Relaxed structures: Cmcm ScSi(001) on P4/mmm MnPt(110)

3 cells of ScSi(001) on 4 of MnPt(110), with [1-10] along [1-11]; the film is strained by +1.6% and −2.9% in the plane and +1.1% along its normal. The learned potential PET-MAD placed the film on the substrate, for up to three pairs of terminations. DFT then relaxed up to 6 Å on each side of the interface, with the rest of the substrate held and the rest of the film rigid, and the same atoms of each slab alone.

The interface (24 Mn, 24 Pt, 21 Sc and 21 Si atoms), relaxed in r2SCAN+rVV10:
90
Lattice="3.6488 3.9959 0 -7.2976 7.9918 0 0 0 38.4" pbc="T T F"
Mn 0 1.998 7.598
Pt -1.824 3.996 7.598
Pt 1.824 3.996 7.598
Mn -3.649 5.994 7.598
Mn 0 5.994 7.598
Pt -5.473 7.992 7.598
Pt -1.824 7.992 7.598
Mn -3.649 9.99 7.598
Mn 0 0 9.596
Pt -1.824 1.998 9.596
Pt 1.824 1.998 9.596
Mn -3.649 3.996 9.596
Mn 0 3.996 9.596
Pt -5.473 5.994 9.596
Pt -1.824 5.994 9.596
Mn -3.649 7.992 9.596
Mn 0 1.998 11.594
Pt -1.824 3.996 11.594
Pt 1.824 3.996 11.594
Mn -3.649 5.994 11.594
Mn 0 5.994 11.594
Pt -5.473 7.992 11.594
Pt -1.824 7.992 11.594
Mn -3.649 9.99 11.594
Pt 1.798 2.013 13.616
Mn -3.614 3.994 13.576
Mn -0.01 3.987 13.605
Mn 3.632 3.987 13.622
Pt -1.81 6.001 13.566
Pt 1.83 5.97 13.595
Mn -3.658 8.004 13.584
Pt -1.829 9.991 13.579
Pt -1.778 8.003 15.527
Pt -1.838 3.976 15.563
Mn -3.633 6.024 15.551
Mn 0.002 5.977 15.581
Pt -5.474 8.002 15.557
Mn -3.663 9.984 15.609
Mn -0.052 1.978 15.696
Pt 1.759 3.986 15.668
Pt -1.774 5.929 17.489
Mn -3.77 4.136 17.631
Pt 1.691 6.109 17.647
Pt -5.364 6.208 17.569
Mn -3.363 8.06 17.559
Pt -5.575 9.696 17.675
Mn -3.822 11.78 17.668
Mn 0.15 3.933 17.962
Si -2.006 3.95 19.464
Si -2.198 9.145 19.663
Si 1.736 2.735 19.795
Sc -0.876 6.508 19.846
Sc -4.859 7.89 19.823
Sc -0.89 1.353 19.917
Sc -3.645 5.191 21.515
Sc 0.023 3.938 21.61
Si -2.626 7.8 21.586
Si 1.114 1.265 21.688
Si 1.099 6.541 21.661
Sc -3.579 10.597 21.667
Sc -0.961 1.309 23.509
Si 1.663 2.719 23.507
Si -2.012 4.034 23.475
Sc -0.968 6.611 23.462
Sc -4.615 7.929 23.493
Si -1.99 9.313 23.468
Si 1.075 1.197 25.339
Sc 0.044 3.92 25.34
Sc -3.605 5.252 25.34
Si 1.075 6.525 25.339
Si -2.574 7.857 25.339
Sc -3.605 10.579 25.34
Sc -0.977 1.249 27.167
Si 1.641 2.654 27.168
Si -2.008 3.986 27.168
Sc -0.977 6.577 27.167
Sc -4.626 7.909 27.167
Si -2.008 9.314 27.168
Si 1.074 1.185 29.015
Sc 0.035 3.899 29.05
Sc -3.614 5.231 29.05
Si 1.074 6.513 29.015
Si -2.574 7.845 29.015
Sc -3.614 10.559 29.05
Sc -0.959 1.294 30.822
Sc -0.959 6.621 30.822
Sc -4.608 7.953 30.822
Si 1.57 2.489 30.932
Si -2.079 3.821 30.932
Si -2.079 9.148 30.932

The strained slab of Cmcm ScSi(001) alone (21 Sc and 21 Si atoms), relaxed in r2SCAN+rVV10:
42
Lattice="3.6488 3.9959 0 -7.2976 7.9918 0 0 0 25.6" pbc="T T F"
Si 1.804 2.456 7.152
Si -1.845 3.788 7.152
Si -1.845 9.116 7.152
Sc -0.72 1.242 7.274
Sc -0.72 6.57 7.274
Sc -4.369 7.902 7.274
Sc 0.268 3.845 9.054
Sc -3.381 5.177 9.053
Si 1.325 6.487 9.07
Si -2.324 7.819 9.07
Si -5.973 9.151 9.07
Sc -3.381 10.505 9.054
Sc -0.731 1.229 10.941
Si 1.89 2.644 10.948
Si -1.759 3.976 10.948
Sc -0.731 6.557 10.941
Sc -4.379 7.889 10.941
Si -1.758 9.304 10.948
Sc 0.284 3.874 12.802
Sc -3.365 5.206 12.802
Si 1.315 6.48 12.802
Si -2.334 7.812 12.802
Si -5.983 9.144 12.802
Sc -3.365 10.534 12.802
Sc -0.737 1.204 14.63
Si 1.881 2.609 14.631
Si -1.768 3.941 14.631
Sc -0.737 6.532 14.63
Sc -4.385 7.864 14.63
Si -1.768 9.268 14.631
Sc 0.275 3.854 16.512
Sc -3.374 5.186 16.512
Si 1.315 6.467 16.478
Si -2.334 7.799 16.478
Si -5.983 9.131 16.478
Sc -3.374 10.514 16.512
Sc -0.719 1.248 18.285
Sc -0.719 6.576 18.285
Sc -4.367 7.908 18.285
Si 1.81 2.443 18.395
Si -1.839 3.775 18.395
Si -1.839 9.103 18.395
